Relaxed surfaces of AlCdSbTe (Pmn21)

Miller indices refer to the conventional cell with roughly a = 4.5 Å, b = 8.9 Å, c = 6.3 Å. A slab's termination, or an adsorbate's site, needn't be the most stable one. Unless it was free, the lattice is the bulk crystal's, which may come from another functional.

A (100) slab (6 Al, 6 Cd, 6 Sb and 6 Te atoms), relaxed in r2SCAN+rVV10:
24
Lattice="6.3508 0 0 0 8.974 0 0 0 25.4527" pbc="T T F"
Sb 1.887 1.009 6.947
Te 1.385 5.719 6.907
Cd 0.38 3.175 7.745
Al 0.431 7.976 7.773
Cd 3.051 5.816 9.202
Al 3.098 1.068 9.312
Te 4.486 3.35 9.42
Sb 4.787 7.975 9.485
Te 1.349 5.653 11.535
Sb 1.653 1.019 11.574
Cd 6.245 3.173 11.683
Al 6.319 7.923 11.677
Al 3.143 1.051 13.776
Cd 3.07 5.801 13.77
Te 4.525 3.321 13.918
Sb 4.828 7.955 13.879
Sb 1.612 0.999 15.967
Te 1.31 5.624 16.033
Al 6.274 7.906 16.14
Cd 6.226 3.158 16.251
Al 3.606 0.998 17.68
Cd 3.555 5.799 17.707
Te 4.56 3.255 18.546
Sb 5.062 7.965 18.506

A (100) slab (10 Al, 10 Cd, 10 Sb and 10 Te atoms), relaxed in r2SCAN+rVV10 with the first 16 atoms held:
40
Lattice="6.3508 0 0 0 8.974 0 0 0 34.3109" pbc="T T F"
Al 3.232 1.048 13.834
Te 4.591 3.328 13.834
Cd 3.179 5.821 13.834
Sb 4.92 7.971 13.834
Sb 1.745 1.003 16.048
Cd 0.003 3.153 16.048
Te 1.416 5.646 16.048
Al 0.056 7.926 16.048
Al 3.232 1.048 18.263
Te 4.591 3.328 18.263
Cd 3.179 5.821 18.263
Sb 4.92 7.971 18.263
Sb 1.745 1.003 20.477
Cd 0.003 3.153 20.477
Te 1.416 5.646 20.477
Al 0.056 7.926 20.477
Te 1.491 5.715 6.914
Sb 2.004 0.995 6.957
Cd 0.491 3.164 7.722
Al 0.529 7.972 7.769
Cd 3.142 5.806 9.227
Al 3.198 1.058 9.332
Te 4.586 3.343 9.381
Sb 4.886 7.963 9.478
Sb 1.762 1.017 11.604
Cd 0.001 3.169 11.624
Te 1.46 5.65 11.568
Al 0.081 7.92 11.65
Al 3.257 1.054 22.66
Te 4.635 3.324 22.743
Cd 3.177 5.805 22.687
Sb 4.937 7.957 22.707
Sb 1.71 1.011 24.833
Te 1.411 5.631 24.93
Al 0.023 7.916 24.979
Cd 6.318 3.168 25.084
Al 3.705 1.002 26.542
Cd 3.666 5.81 26.589
Te 4.666 3.259 27.397
Sb 5.179 7.979 27.354
